Relaxed structures: InAs/AlAs0.5625Sb0.4375 on InAs(001)

Each layer is strained to the substrate's lattice, and an alloy is one quasirandom cell.

A superlattice of the two layers (Al24As39In24Sb9), relaxed in r2SCAN:
96
Lattice="8.6069 0 0 0 8.6069 0 0 0 35.2614" pbc="T T T"
In 8.6 0.011 0.658
In 4.31 0.083 0.721
In 0.024 4.291 0.707
In 4.28 4.23 0.774
As 2.135 0.017 2.223
As 6.472 0.018 2.233
As 6.473 4.288 2.243
As 2.134 4.287 2.287
In 2.131 2.136 3.803
In 6.478 2.151 3.791
In 2.152 6.472 3.768
In 6.456 6.458 3.757
As 4.307 2.147 5.304
As 8.605 2.147 5.345
As 4.306 6.46 5.297
As 8.605 6.46 5.301
In 0.001 4.315 6.848
In 4.303 4.305 6.834
In 4.305 8.606 6.841
In 8.606 8.596 6.856
As 2.156 4.306 8.377
As 6.452 4.306 8.376
As 2.156 8.604 8.379
As 6.452 8.604 8.377
In 6.455 2.149 9.906
In 2.152 2.152 9.911
In 2.153 6.455 9.915
In 6.455 6.457 9.91
As 4.307 2.146 11.444
As 8.604 2.146 11.443
As 4.307 6.46 11.441
As 8.604 6.46 11.445
In 0.002 0 12.989
In 4.317 4.306 12.963
In 8.593 4.302 12.969
In 4.302 8.603 12.983
As 2.155 4.308 14.467
As 6.451 4.308 14.519
As 2.156 8.601 14.525
As 6.452 8.601 14.522
In 2.168 2.181 16.013
In 6.442 2.151 16.045
In 2.15 6.423 16.033
In 6.456 6.455 16.067
As 0.017 2.172 17.551
As 4.289 2.169 17.603
As 0.015 6.436 17.602
As 4.287 6.434 17.604
Al 0.091 0.025 18.824
Al 0.003 4.278 18.904
Al 4.301 4.303 18.937
Al 4.206 8.604 18.862
As 2.131 0.016 20.237
As 2.136 4.289 20.23
Sb 6.469 0.008 20.281
As 6.474 4.284 20.275
Al 2.068 6.447 21.526
Al 2.139 2.164 21.588
Al 6.461 2.249 21.732
Al 6.565 6.345 21.678
As 0.054 2.17 22.992
As 4.242 2.173 22.99
As 0.07 6.436 23.008
Sb 4.26 6.442 23.048
Al 0.105 0.013 24.322
Al 0.122 4.291 24.343
Al 4.186 0.135 24.432
Al 4.17 4.175 24.458
As 2.109 0.041 25.821
Sb 6.485 0.045 25.818
As 2.107 4.263 25.83
Sb 6.485 4.262 25.823
Al 2.138 6.441 27.111
Al 2.043 2.168 27.225
Al 6.455 6.459 27.309
Al 6.592 2.151 27.428
As 0.077 2.171 28.768
Sb 4.256 2.164 28.756
Sb 0.058 6.444 28.766
Sb 4.235 6.437 28.762
Al 0.13 0.121 30.172
Al 0.04 4.19 30.243
Al 4.158 0.005 30.284
Al 4.272 4.292 30.35
Sb 6.486 0.026 31.613
As 6.496 4.257 31.606
As 2.103 0.037 31.687
As 2.115 4.27 31.666
Al 2.028 6.444 32.949
Al 6.593 6.338 32.984
Al 2.142 2.168 33.058
Al 6.458 2.248 33.095
Sb 4.301 6.435 34.345
As 0.007 2.175 34.382
As 4.291 2.182 34.376
As 0.016 6.429 34.392
